Relaxed structures: Fm-3m SrF2(110) on P-43m Cu3NbSe4(110)

2 cells of SrF2(110) on 1 of Cu3NbSe4(110), with [001] along [001]; the film is strained by −2.6% and −2.6% in the plane and +2.4% along its normal. The learned potential PET-MAD placed the film on the substrate, for up to three pairs of terminations. DFT then relaxed up to 6 Å on each side of the interface, with the rest of the substrate held and the rest of the film rigid, and the same atoms of each slab alone.

The interface (18 Cu, 36 F, 6 Nb, 24 Se and 18 Sr atoms), relaxed in r2SCAN+rVV10:
102
Lattice="5.6223 0 0 0 7.9511 0 0 0 56" pbc="T T F"
Se 4.296 0.237 6.701
Cu 3.053 2.118 7.195
Cu 0.006 0.035 8.719
Se 1.396 5.998 8.672
Nb 2.812 7.944 8.671
Se 1.383 2.058 8.81
Cu 2.852 1.959 10.73
Se 4.225 3.978 10.686
Cu 2.759 5.951 10.668
Se 4.208 7.911 10.685
Se 1.397 1.975 12.683
Cu 0 3.976 12.683
Nb 2.811 3.976 12.683
Se 1.397 5.976 12.683
Se 4.226 0 14.658
Cu 2.811 1.988 14.67
Se 4.226 3.976 14.683
Cu 2.811 5.963 14.67
Cu 0 0 16.658
Nb 2.811 0 16.658
Se 1.397 2 16.658
Se 1.397 5.951 16.658
Cu 2.811 1.988 18.646
Se 4.226 3.976 18.634
Cu 2.811 5.963 18.646
Se 4.226 0 18.658
Se 1.397 1.975 20.634
Cu 0 3.976 20.634
Nb 2.811 3.976 20.634
Se 1.397 5.976 20.634
Se 4.226 0 22.609
Cu 2.811 1.988 22.621
Se 4.226 3.976 22.634
Cu 2.811 5.963 22.621
Cu 0 0 24.609
Nb 2.811 0 24.609
Se 1.397 2 24.609
Se 1.397 5.951 24.609
Se 4.219 3.983 26.547
Se 4.229 0.01 26.608
Cu 2.794 1.988 26.591
Cu 2.825 5.973 26.605
Cu 0.032 4.005 28.514
Se 1.394 2.001 28.572
Nb 2.828 3.955 28.565
Se 1.441 6.026 28.636
Se 4.26 3.919 30.505
Cu 2.874 5.797 30.488
F 2.618 6.362 32.336
Sr 1.109 0.337 32.638
Sr 1.096 4.212 32.65
F 5.383 2.244 32.721
F 2.489 2.267 32.681
F 5.463 6.267 32.677
F 2.494 0.237 34.641
Sr 3.919 2.279 34.637
F 2.498 4.336 34.627
Sr 3.979 6.264 34.62
F 5.374 0.3 34.697
F 5.37 4.26 34.688
Sr 1.134 0.293 36.748
F 2.559 2.286 36.731
Sr 1.134 4.276 36.747
F 2.579 6.259 36.739
F 5.322 6.258 36.736
F 5.321 2.286 36.752
F 2.513 0.296 38.823
F 5.379 0.298 38.822
Sr 3.947 2.285 38.823
F 2.513 4.272 38.823
F 5.379 4.273 38.822
Sr 3.947 6.26 38.823
Sr 1.135 0.297 40.912
F 2.568 2.285 40.912
F 5.324 2.284 40.912
Sr 1.135 4.272 40.912
F 2.568 6.261 40.912
F 5.324 6.26 40.912
F 2.513 0.296 43.001
F 5.379 0.298 43.001
Sr 3.947 2.285 43.002
F 2.513 4.272 43.001
F 5.379 4.273 43.001
Sr 3.947 6.26 43.002
Sr 1.136 0.297 45.072
F 2.575 2.284 45.101
F 5.321 2.283 45.102
Sr 1.136 4.272 45.072
F 2.575 6.259 45.101
F 5.321 6.259 45.102
F 2.511 0.294 47.157
F 5.38 0.294 47.158
Sr 3.946 2.282 47.235
F 2.511 4.27 47.157
F 5.38 4.27 47.158
Sr 3.946 6.257 47.235
Sr 1.135 0.292 49.129
Sr 1.135 4.268 49.129
F 2.503 2.28 49.26
F 5.393 2.28 49.261
F 2.503 6.256 49.26
F 5.393 6.255 49.261

The strained slab of Fm-3m SrF2(110) alone (36 F and 18 Sr atoms), relaxed in r2SCAN+rVV10:
54
Lattice="5.6223 0 0 0 7.9511 0 0 0 30.24" pbc="T T F"
F 2.499 2.288 6.769
F 5.388 2.288 6.774
F 2.499 6.265 6.772
F 5.388 6.264 6.773
Sr 1.131 0.301 6.905
Sr 1.132 4.276 6.906
Sr 3.943 2.291 8.797
Sr 3.942 6.267 8.795
F 2.509 0.303 8.874
F 5.377 0.302 8.875
F 2.51 4.278 8.876
F 5.376 4.279 8.876
F 2.569 2.293 10.934
F 5.315 2.292 10.932
F 2.568 6.267 10.933
F 5.315 6.267 10.934
Sr 1.131 0.304 10.962
Sr 1.131 4.28 10.962
F 2.507 0.305 13.032
F 5.373 0.306 13.032
Sr 3.941 2.293 13.032
F 2.507 4.28 13.032
F 5.373 4.282 13.032
Sr 3.941 6.269 13.032
Sr 1.13 0.305 15.122
F 2.562 2.294 15.121
F 5.318 2.292 15.121
Sr 1.13 4.281 15.122
F 2.562 6.269 15.121
F 5.318 6.268 15.121
F 2.507 0.305 17.211
F 5.373 0.306 17.211
Sr 3.941 2.293 17.211
F 2.507 4.28 17.211
F 5.373 4.282 17.211
Sr 3.941 6.269 17.211
Sr 1.13 0.305 19.281
F 2.569 2.292 19.311
F 5.315 2.292 19.311
Sr 1.13 4.281 19.281
F 2.569 6.267 19.311
F 5.315 6.267 19.311
F 2.506 0.302 21.367
F 5.375 0.303 21.368
Sr 3.94 2.29 21.444
F 2.506 4.278 21.367
F 5.375 4.278 21.368
Sr 3.94 6.266 21.444
Sr 1.13 0.301 23.338
Sr 1.13 4.276 23.338
F 2.498 2.289 23.47
F 5.388 2.288 23.471
F 2.498 6.264 23.47
F 5.388 6.264 23.471
